Relaxed structures: Pm-3m LaPd3(100) on R-3m NaTlO2(10-14)

5 cells of LaPd3(100) on 4 of NaTlO2(10-14), with [02-1] along [4-40-1]; the film is strained by +1.5% and +0.7% in the plane and −0.9% along its normal. The learned potential PET-MAD placed the film on the substrate, for up to three pairs of terminations. DFT then relaxed up to 6 Å on each side of the interface, with the rest of the substrate held and the rest of the film rigid, and the same atoms of each slab alone.

The interface (15 La, 40 Na, 80 O, 45 Pd and 40 Tl atoms), relaxed in r2SCAN+rVV10:
220
Lattice="6.7131 6.6583 0 -6.7131 6.6583 0 0 0 48" pbc="T T F"
Na -1.676 4.779 6.712
Na 1.681 4.779 6.712
O -3.349 6.567 6.682
O 0.007 6.567 6.682
O 3.364 6.567 6.682
Na -1.676 11.437 6.712
Na 1.681 11.437 6.712
O 0.007 13.225 6.682
O -0.007 2.926 6.799
Tl -5.031 8.011 6.794
Tl -1.675 8.011 6.794
Tl 1.682 8.011 6.794
Tl 5.038 8.011 6.794
O -3.363 9.585 6.799
O -0.007 9.585 6.799
O 3.35 9.585 6.799
Tl 0 3.103 9.124
Na -3.357 6.441 9.141
Na -0.001 6.441 9.141
Na 3.356 6.441 9.141
O -5.035 8.204 9.102
O -1.679 8.204 9.102
O 1.678 8.204 9.102
O 5.035 8.204 9.102
Tl -3.357 9.761 9.124
Tl 0 9.761 9.124
Tl 3.356 9.761 9.124
Na -0.001 13.099 9.141
O -1.679 4.68 9.176
O 1.677 4.68 9.176
O -1.679 11.338 9.176
O 1.678 11.338 9.176
O 0 3.227 11.425
O -3.357 9.886 11.425
O 0 9.886 11.425
O 3.357 9.886 11.425
Tl -1.678 4.801 11.49
Tl 1.678 4.801 11.49
Na -5.035 8.13 11.49
Na -1.678 8.13 11.49
Na 1.678 8.13 11.49
Na 5.035 8.13 11.49
Tl -1.678 11.46 11.49
Tl 1.678 11.46 11.49
O -3.357 6.375 11.555
O 0 6.375 11.555
O 3.357 6.375 11.555
O 0 13.034 11.555
O -1.678 4.919 13.789
O 1.678 4.919 13.789
O -1.678 11.578 13.789
O 1.678 11.578 13.789
Na 0 3.164 13.853
Tl -3.357 6.493 13.853
Tl 0 6.493 13.853
Tl 3.357 6.493 13.853
O -5.035 8.068 13.918
O -1.678 8.068 13.918
O 1.678 8.068 13.918
O 5.035 8.068 13.918
Na -3.357 9.823 13.853
Na 0 9.823 13.853
Na 3.356 9.823 13.853
Tl 0 13.152 13.853
Na -1.678 4.856 16.217
Na 1.678 4.856 16.217
O -3.357 6.612 16.152
O 0 6.612 16.152
O 3.357 6.612 16.152
Tl -5.035 8.185 16.217
Tl -1.678 8.185 16.217
Tl 1.678 8.185 16.217
Tl 5.035 8.185 16.217
Na -1.678 11.515 16.217
Na 1.678 11.515 16.217
O 0 13.27 16.152
O 0 3.101 16.282
O -3.357 9.759 16.282
O 0 9.759 16.282
O 3.357 9.759 16.282
O -5.035 8.303 18.516
O -1.678 8.303 18.516
O 1.678 8.303 18.516
O 5.035 8.303 18.516
Tl 0 3.219 18.581
O -1.678 4.793 18.645
O 1.678 4.793 18.645
Na -3.357 6.548 18.581
Na 0 6.548 18.581
Na 3.357 6.548 18.581
Tl -3.357 9.878 18.581
Tl 0 9.878 18.581
Tl 3.357 9.878 18.581
O -1.678 11.452 18.645
O 1.678 11.452 18.645
Na 0 13.207 18.581
O -3.357 3.337 20.879
O 0 3.337 20.879
O 3.357 3.337 20.879
Tl -1.678 4.911 20.944
Tl 1.678 4.911 20.944
Na -5.035 8.241 20.944
Na -1.678 8.241 20.944
Na 1.678 8.241 20.944
Na 5.035 8.241 20.944
O 0 9.996 20.879
Tl -1.678 11.57 20.944
Tl 1.678 11.57 20.944
O -3.357 6.485 21.009
O 0 6.485 21.009
O 3.357 6.485 21.009
O 0 13.144 21.009
O -5.035 5.029 23.243
O -1.678 5.029 23.243
O 1.678 5.029 23.243
O 5.035 5.029 23.243
Na 0 3.274 23.308
Tl -3.357 6.603 23.308
Tl 0 6.603 23.308
Tl 3.357 6.603 23.308
Na -3.357 9.932 23.308
Na 0 9.932 23.308
Na 3.357 9.932 23.308
Tl 0 13.262 23.308
O -5.035 8.177 23.373
O -1.678 8.177 23.373
O 1.678 8.177 23.373
O 5.035 8.177 23.373
Na 1.59 4.981 25.53
Na -1.638 11.608 25.532
O -0.011 0.023 25.615
Na -1.703 4.912 25.612
Tl -5.014 8.331 25.567
Tl -1.652 8.347 25.632
O -3.259 9.892 25.588
Na 1.728 11.562 25.593
O -3.276 6.714 25.698
O 3.288 6.721 25.726
O -0.087 3.187 25.77
O -0.029 6.757 25.836
Tl 5.002 8.24 25.762
Tl 1.663 8.332 25.793
O 0.009 9.844 25.788
O 3.372 9.805 26.039
O 1.788 1.846 27.701
Tl 3.192 3.76 27.814
Na -6.406 6.789 27.883
Tl 0.02 3.257 28.111
Na -3.186 7.14 28.131
Na 3.061 6.701 28.216
Na -0.267 6.979 28.286
O 5.063 8.012 28.31
Tl 0.041 10.444 28.254
O 1.534 8.538 28.423
Tl -3.196 3.318 28.523
O -1.803 8.956 28.617
O -1.933 6.043 29.945
O 1.304 6.14 29.887
O -5.666 6.968 30.028
O 4.822 5.176 30.221
La 5.523 7.278 30.61
La 1.358 8.293 30.748
La -2.535 9.74 30.766
La -0.12 4.76 30.938
La -4.017 5.784 30.999
Pd -2.752 3.087 31.431
Pd 1.424 1.922 31.459
Pd 2.807 5.789 31.515
Pd -0.02 11.096 31.469
Pd -1.365 7.256 31.665
Pd -0.662 2.545 33.19
Pd 2.014 3.822 33.227
Pd 3.415 7.838 33.24
Pd 1.98 10.479 33.193
Pd -2.05 5.116 33.313
Pd 4.722 5.21 33.29
Pd -6.039 6.524 33.287
Pd 0.787 6.512 33.268
Pd -3.396 7.878 33.329
Pd -0.591 9.182 33.265
Pd 1.347 1.869 35.303
Pd -2.673 3.192 35.299
La 0.035 4.519 35.28
La -4.028 5.853 35.304
Pd 2.718 5.851 35.308
Pd -1.312 7.171 35.25
La 5.396 7.205 35.271
La 1.388 8.514 35.28
La -2.646 9.864 35.276
Pd 0.033 11.188 35.299
Pd -0.64 2.53 37.326
Pd 2.045 3.861 37.326
Pd -1.983 5.193 37.326
Pd 4.73 5.193 37.326
Pd -6.011 6.524 37.326
Pd 0.702 6.525 37.326
Pd -3.326 7.857 37.326
Pd 3.388 7.856 37.326
Pd -0.64 9.188 37.326
Pd 2.045 10.52 37.326
Pd 1.372 1.865 39.355
Pd -2.656 3.196 39.355
Pd 2.715 5.859 39.355
Pd -1.313 7.191 39.355
Pd 0.03 11.186 39.355
La 0.033 4.528 39.467
La -3.995 5.86 39.467
La 5.403 7.192 39.467
La 1.375 8.523 39.467
La -2.653 9.855 39.467
Pd -0.645 2.532 41.352
Pd 2.042 3.86 41.351
Pd -1.986 5.192 41.351
Pd 4.725 5.196 41.352
Pd -6.014 6.524 41.351
Pd 0.698 6.527 41.352
Pd -3.33 7.859 41.352
Pd 3.384 7.855 41.351
Pd -0.644 9.187 41.351
Pd 2.04 10.522 41.352

The strained slab of Pm-3m LaPd3(100) alone (15 La and 45 Pd atoms), relaxed in r2SCAN+rVV10:
60
Lattice="6.7131 6.6583 0 -6.7131 6.6583 0 0 0 24" pbc="T T F"
La -0.017 4.54 6.879
La -4.045 5.871 6.879
La 5.354 7.203 6.879
La 1.326 8.534 6.879
La -2.702 9.866 6.879
Pd 1.328 1.874 7.234
Pd -2.7 3.206 7.234
Pd 2.67 5.869 7.234
Pd -1.358 7.201 7.234
Pd -0.015 11.196 7.234
Pd -0.686 2.539 9.026
Pd 1.999 3.871 9.03
Pd -2.029 5.203 9.03
Pd 4.684 5.203 9.026
Pd -6.057 6.535 9.03
Pd 0.656 6.535 9.026
Pd -3.372 7.866 9.026
Pd 3.341 7.866 9.03
Pd -0.687 9.198 9.03
Pd 1.999 10.53 9.026
Pd 1.327 1.874 11.094
Pd -2.701 3.205 11.094
La -0.016 4.537 11.129
La -4.044 5.868 11.129
Pd 2.67 5.869 11.094
Pd -1.358 7.2 11.094
La 5.355 7.2 11.129
La 1.327 8.532 11.129
La -2.701 9.863 11.129
Pd -0.016 11.195 11.094
Pd -0.687 2.54 13.14
Pd 1.998 3.871 13.14
Pd -2.03 5.203 13.14
Pd 4.683 5.203 13.14
Pd -6.057 6.534 13.14
Pd 0.655 6.535 13.14
Pd -3.373 7.866 13.14
Pd 3.341 7.866 13.14
Pd -0.687 9.198 13.14
Pd 1.998 10.53 13.14
Pd 1.326 1.874 15.169
Pd -2.702 3.206 15.169
Pd 2.668 5.869 15.169
Pd -1.36 7.201 15.169
Pd -0.017 11.196 15.169
La -0.014 4.538 15.281
La -4.042 5.87 15.281
La 5.356 7.201 15.281
La 1.328 8.533 15.281
La -2.699 9.865 15.281
Pd -0.692 2.542 17.166
Pd 1.995 3.87 17.165
Pd -2.033 5.202 17.165
Pd 4.679 5.206 17.166
Pd -6.061 6.534 17.165
Pd 0.651 6.537 17.166
Pd -3.377 7.869 17.166
Pd 3.337 7.865 17.165
Pd -0.69 9.197 17.165
Pd 1.993 10.532 17.166

The interface (15 La, 40 Na, 80 O, 45 Pd and 40 Tl atoms), relaxed in r2SCAN+rVV10:
220
Lattice="6.7131 6.6583 0 -6.7131 6.6583 0 0 0 48" pbc="T T F"
O -3.349 6.567 6.95
O 0.007 6.567 6.95
O 3.364 6.567 6.95
O 0.007 13.225 6.95
Na -1.676 4.779 6.98
Na 1.681 4.779 6.98
Na -1.676 11.437 6.98
Na 1.681 11.437 6.98
O -0.007 2.926 7.067
Tl -5.031 8.011 7.061
Tl -1.675 8.011 7.061
Tl 1.682 8.011 7.061
Tl 5.038 8.011 7.061
O -3.363 9.585 7.067
O -0.007 9.585 7.067
O 3.35 9.585 7.067
Tl 0 3.103 9.391
O -1.679 4.68 9.444
O 1.677 4.68 9.444
Na -3.357 6.441 9.409
Na -0.001 6.441 9.409
Na 3.356 6.441 9.409
O -5.035 8.204 9.369
O -1.679 8.204 9.369
O 1.678 8.204 9.369
O 5.035 8.204 9.369
Tl -3.357 9.761 9.391
Tl 0 9.761 9.391
Tl 3.356 9.761 9.391
O -1.679 11.338 9.444
O 1.678 11.338 9.444
Na -0.001 13.099 9.409
O 0 3.227 11.692
O -3.357 9.886 11.692
O 0 9.886 11.692
O 3.357 9.886 11.692
Tl -1.678 4.801 11.757
Tl 1.678 4.801 11.757
O -3.357 6.375 11.822
O 0 6.375 11.822
O 3.357 6.375 11.822
Na -5.035 8.13 11.757
Na -1.678 8.13 11.757
Na 1.678 8.13 11.757
Na 5.035 8.13 11.757
Tl -1.678 11.46 11.757
Tl 1.678 11.46 11.757
O 0 13.034 11.822
Na 0 3.164 14.121
O -1.678 4.919 14.056
O 1.678 4.919 14.056
Tl -3.357 6.493 14.121
Tl 0 6.493 14.121
Tl 3.357 6.493 14.121
Na -3.357 9.823 14.121
Na 0 9.823 14.121
Na 3.356 9.823 14.121
O -1.678 11.578 14.056
O 1.678 11.578 14.056
Tl 0 13.152 14.121
O -5.035 8.068 14.186
O -1.678 8.068 14.186
O 1.678 8.068 14.186
O 5.035 8.068 14.186
O -3.357 6.612 16.42
O 0 6.612 16.42
O 3.357 6.612 16.42
O 0 13.27 16.42
O 0 3.101 16.549
Na -1.678 4.856 16.485
Na 1.678 4.856 16.485
Tl -5.035 8.185 16.485
Tl -1.678 8.185 16.485
Tl 1.678 8.185 16.485
Tl 5.035 8.185 16.485
O -3.357 9.759 16.549
O 0 9.759 16.549
O 3.357 9.759 16.549
Na -1.678 11.515 16.485
Na 1.678 11.515 16.485
Tl 0 3.219 18.848
Na -3.357 6.548 18.848
Na 0 6.548 18.848
Na 3.357 6.548 18.848
O -5.035 8.303 18.783
O -1.678 8.303 18.783
O 1.678 8.303 18.783
O 5.035 8.303 18.783
Tl -3.357 9.878 18.848
Tl 0 9.878 18.848
Tl 3.357 9.878 18.848
Na 0 13.207 18.848
O -1.678 4.793 18.913
O 1.678 4.793 18.913
O -1.678 11.452 18.913
O 1.678 11.452 18.913
O -3.357 3.337 21.147
O 0 3.337 21.147
O 3.357 3.337 21.147
O 0 9.996 21.147
Tl -1.678 4.911 21.212
Tl 1.678 4.911 21.212
Na -5.035 8.241 21.212
Na -1.678 8.241 21.212
Na 1.678 8.241 21.212
Na 5.035 8.241 21.212
Tl -1.678 11.57 21.212
Tl 1.678 11.57 21.212
O -3.357 6.485 21.276
O 0 6.485 21.276
O 3.357 6.485 21.276
O 0 13.144 21.276
O -5.035 5.029 23.511
O -1.678 5.029 23.511
O 1.678 5.029 23.511
O 5.035 5.029 23.511
Na 0 3.274 23.575
Tl -3.357 6.603 23.575
Tl 0 6.603 23.575
Tl 3.357 6.603 23.575
O -5.035 8.177 23.64
O -1.678 8.177 23.64
O 1.678 8.177 23.64
O 5.035 8.177 23.64
Na -3.357 9.932 23.575
Na 0 9.932 23.575
Na 3.357 9.932 23.575
Tl 0 13.262 23.575
O 3.358 6.722 25.848
O 0 0.074 25.865
Na -1.674 4.955 25.948
Na 1.676 4.957 25.948
O -3.362 6.72 25.855
O 0.004 6.729 25.855
Tl -5.035 8.304 25.936
Tl -1.686 8.313 25.925
Tl 1.688 8.308 25.933
Tl 5.035 8.294 25.941
Na -1.695 11.602 25.927
Na 1.697 11.599 25.928
O 0.01 9.864 26.025
O -0.007 3.199 26.076
O 3.383 9.848 26.091
O -3.383 9.859 26.074
Na -3.364 6.62 28.208
Na 3.35 6.589 28.194
Na -0.016 6.665 28.23
O 1.673 8.328 28.225
O -1.677 8.396 28.196
Na 0.016 13.195 28.226
O 1.665 1.722 28.257
O 5.007 8.341 28.277
Tl -0.004 10 28.316
O 1.683 11.511 28.31
O -1.699 11.581 28.29
Tl -3.311 3.336 28.423
Tl 0.008 3.334 28.366
Tl 3.321 3.315 28.412
O -1.645 4.882 28.392
O 1.704 4.912 28.386
Pd 4.605 4.722 30.434
Pd 2.23 8.486 30.435
Pd -4.375 4.967 30.522
Pd 1.436 5.48 30.5
Pd 5.228 7.785 30.461
Pd -1.689 5.676 30.562
Pd -5.247 7.62 30.642
Pd -2.47 8.428 30.65
Pd -0.032 3.33 31.038
Pd 0.028 9.882 30.991
La 3.389 6.564 32.349
La -2.321 3.78 32.491
La -0.554 7.617 32.527
La 2.246 2.702 32.578
La 0.552 12.126 32.556
Pd -3.359 6.556 32.698
Pd -0.627 1.33 32.97
Pd 0.662 5.169 33.047
Pd 1.917 9.231 32.992
Pd -1.921 10.517 32.961
Pd -0.02 3.23 34.828
Pd -4.065 4.622 34.77
Pd 2.754 4.596 34.79
Pd -1.428 5.856 34.765
Pd 5.348 5.938 34.775
Pd 1.376 7.201 34.795
Pd -5.307 7.262 34.775
Pd -2.647 8.495 34.771
Pd 3.996 8.537 34.772
Pd -0.007 9.888 34.815
Pd -0.671 1.236 36.81
La 2.011 2.566 36.792
La -2.017 3.898 36.792
Pd 0.672 5.231 36.81
Pd -3.356 6.562 36.81
La 3.353 6.561 36.792
La -0.674 7.893 36.792
Pd 2.015 9.226 36.81
Pd -2.013 10.557 36.81
La 0.668 11.888 36.792
Pd 0.003 3.233 38.9
Pd -4.025 4.564 38.9
Pd 2.69 4.563 38.904
Pd -1.338 5.894 38.904
Pd 5.374 5.896 38.9
Pd -5.366 7.226 38.904
Pd 1.346 7.228 38.9
Pd -2.682 8.559 38.9
Pd 4.032 8.558 38.904
Pd 0.004 9.889 38.904
Pd -0.668 1.236 40.694
Pd 0.675 5.231 40.694
Pd -3.353 6.563 40.694
Pd 2.017 9.226 40.694
Pd -2.01 10.558 40.694
La 2.015 2.573 41.075
La -2.013 3.904 41.075
La 3.358 6.568 41.075
La -0.67 7.899 41.075
La 0.672 11.894 41.075

The strained slab of Pm-3m LaPd3(100) alone (15 La and 45 Pd atoms), relaxed in r2SCAN+rVV10:
60
Lattice="6.7131 6.6583 0 -6.7131 6.6583 0 0 0 24" pbc="T T F"
Pd 4.256 4.598 6.748
Pd 2.439 8.53 6.747
Pd 1.356 5.676 6.754
Pd 5.341 7.461 6.754
Pd -4.151 4.689 6.918
Pd -1.472 5.779 6.914
Pd -5.257 7.348 6.918
Pd -2.574 8.439 6.92
Pd -0.004 3.237 6.968
Pd -0.008 9.893 6.958
La 3.353 6.562 8.611
La 2.142 2.706 8.709
La -2.151 3.759 8.706
La -0.535 7.764 8.71
La 0.529 12.016 8.713
Pd -3.36 6.562 8.954
Pd -0.597 1.316 9.201
Pd 0.592 5.147 9.202
Pd 1.928 9.301 9.196
Pd -1.934 10.479 9.193
Pd -0.005 3.232 11.043
Pd -4.039 4.625 10.978
Pd 2.714 4.584 10.979
Pd -1.409 5.884 10.975
Pd 5.345 5.922 10.982
Pd -5.31 7.237 10.976
Pd 1.361 7.2 10.982
Pd -2.681 8.499 10.978
Pd 3.994 8.537 10.979
Pd -0.004 9.889 11.035
Pd -0.673 1.234 13.006
La 2.009 2.565 12.988
La -2.019 3.897 12.988
Pd 0.67 5.229 13.006
Pd -3.358 6.561 13.006
La 3.351 6.56 12.988
La -0.677 7.892 12.988
Pd 2.012 9.225 13.006
Pd -2.015 10.556 13.006
La 0.666 11.887 12.988
Pd 0.001 3.232 15.097
Pd -4.027 4.563 15.097
Pd 2.688 4.561 15.1
Pd -1.34 5.893 15.1
Pd 5.371 5.895 15.097
Pd -5.368 7.225 15.1
Pd 1.343 7.226 15.097
Pd -2.684 8.558 15.097
Pd 4.03 8.556 15.1
Pd 0.002 9.888 15.1
Pd -0.67 1.235 16.89
Pd 0.673 5.23 16.89
Pd -3.355 6.562 16.89
Pd 2.015 9.225 16.89
Pd -2.013 10.557 16.89
La 2.013 2.572 17.272
La -2.015 3.903 17.272
La 3.355 6.566 17.272
La -0.673 7.898 17.272
La 0.67 11.893 17.272
